Relaxed point defects in NiRuS4 (P21/c)

Each is one defect in a periodic cell, named by the atoms that it adds and removes. Nearby atoms may have rearranged, and its site needn't be the most stable one. Unless it was free, the lattice is the bulk crystal's, which may come from another functional.

One interstitial Zn atom (Ni16Ru16S64Zn, net moment 2 μB), relaxed in r2SCAN with the lattice free:
97
Lattice="-0.0257 0.0174 11.3633 -11.3987 -0.042 -0.1009 5.696 -11.3693 -17.0118" pbc="T T T"
S -5.098 -10.822 -13.713
S 0.598 -10.802 -13.652
S -2.286 -10.769 -12.074
S 3.416 -10.74 -12.033
Ru -2.87 -8.56 -11.434
Ru 2.824 -8.541 -11.405
S -5.093 -9.171 -10.878
S 0.604 -9.143 -10.827
S -6.368 -6.337 -9.27
S -2.288 -9.193 -9.231
S 3.402 -9.167 -9.205
S -0.652 -6.314 -9.167
Ni -5.737 -8.622 -8.667
Ru 2.822 -11.365 -8.55
Ni -0.032 -8.547 -8.577
S -5.1 -10.825 -8.039
S 0.595 -10.767 -7.975
S -3.467 -7.927 -7.967
S 2.209 -7.909 -7.938
S -6.413 -8.162 -6.483
S -8.13 -5.084 -6.48
S -2.307 -10.765 -6.392
S -2.253 -5.046 -6.396
S 3.381 -10.756 -6.342
S -0.674 -7.954 -6.324
Zn -6.02 -5.928 -6.149
Ru -2.879 -8.558 -5.758
Ru 2.771 -8.571 -5.727
Ni -0.031 -5.698 -5.735
S -5.11 -9.185 -5.194
S 0.567 -9.14 -5.134
S -3.352 -6.377 -5.073
S 2.158 -6.35 -5.079
S 0.623 -3.444 -5.129
Ni -4.958 -5.354 -4.219
S -6.566 -6.579 -3.604
S -7.969 -3.54 -3.585
S -2.306 -9.173 -3.536
S 3.357 -9.199 -3.519
S -0.637 -6.29 -3.465
S -2.226 -3.462 -3.511
Ni -5.775 -8.607 -2.93
Ni -0.048 -8.54 -2.882
Ru 2.768 -5.704 -2.865
Ni -0.009 -2.844 -2.875
Ru -2.816 -5.654 -2.845
Ni -5.652 -2.762 -2.849
S -3.484 -7.894 -2.264
S 0.591 -5.075 -2.279
S -9.145 -2.261 -2.328
S 2.187 -7.912 -2.239
S -4.983 -4.938 -2.169
S -3.417 -2.19 -2.243
S -7.995 -5.1 -0.781
S -6.371 -7.975 -0.711
S -2.248 -5.055 -0.661
S -6.348 -2.254 -0.654
S -0.677 -7.942 -0.639
S -0.64 -2.253 -0.619
Ni -5.743 -5.736 -0.116
Ru -8.567 -2.883 -0.116
Ni -0.034 -5.69 -0.041
Ru -2.858 -2.847 -0.041
Ni -0.01 -0.028 -0.033
S -5.092 -3.441 0.52
S -9.154 -0.683 0.527
S -3.47 -6.339 0.569
S 2.214 -6.316 0.586
S 0.613 -3.443 0.553
S -3.468 -0.661 0.582
S -8.001 -3.512 2.084
S -2.283 -3.49 2.151
S -6.355 -0.63 2.174
S -0.653 -0.614 2.21
Ru -8.572 -0.036 2.734
Ru -2.885 -5.704 2.761
Ru 2.765 -5.677 2.788
Ni -5.736 -2.857 2.764
Ni -0.025 -2.845 2.798
Ru -2.883 -0.025 2.781
S -5.109 -5.087 3.237
S 0.567 -5.087 3.374
S -9.171 -2.239 3.36
S -3.46 -2.227 3.428
S -6.358 -2.295 5.017
S -0.637 -2.241 5.042
Ru -8.592 -2.874 5.574
Ru -2.842 -2.815 5.623
Ni -5.728 -0.02 5.596
Ni -0.016 -0.001 5.641
S -9.154 -0.666 6.21
S -5.008 -3.309 6.316
S -3.448 -0.623 6.253
S -6.357 -0.594 7.849
S -0.656 -0.599 7.884
Ru -8.576 -0.029 8.412
Ni -5.748 -0.009 11.29
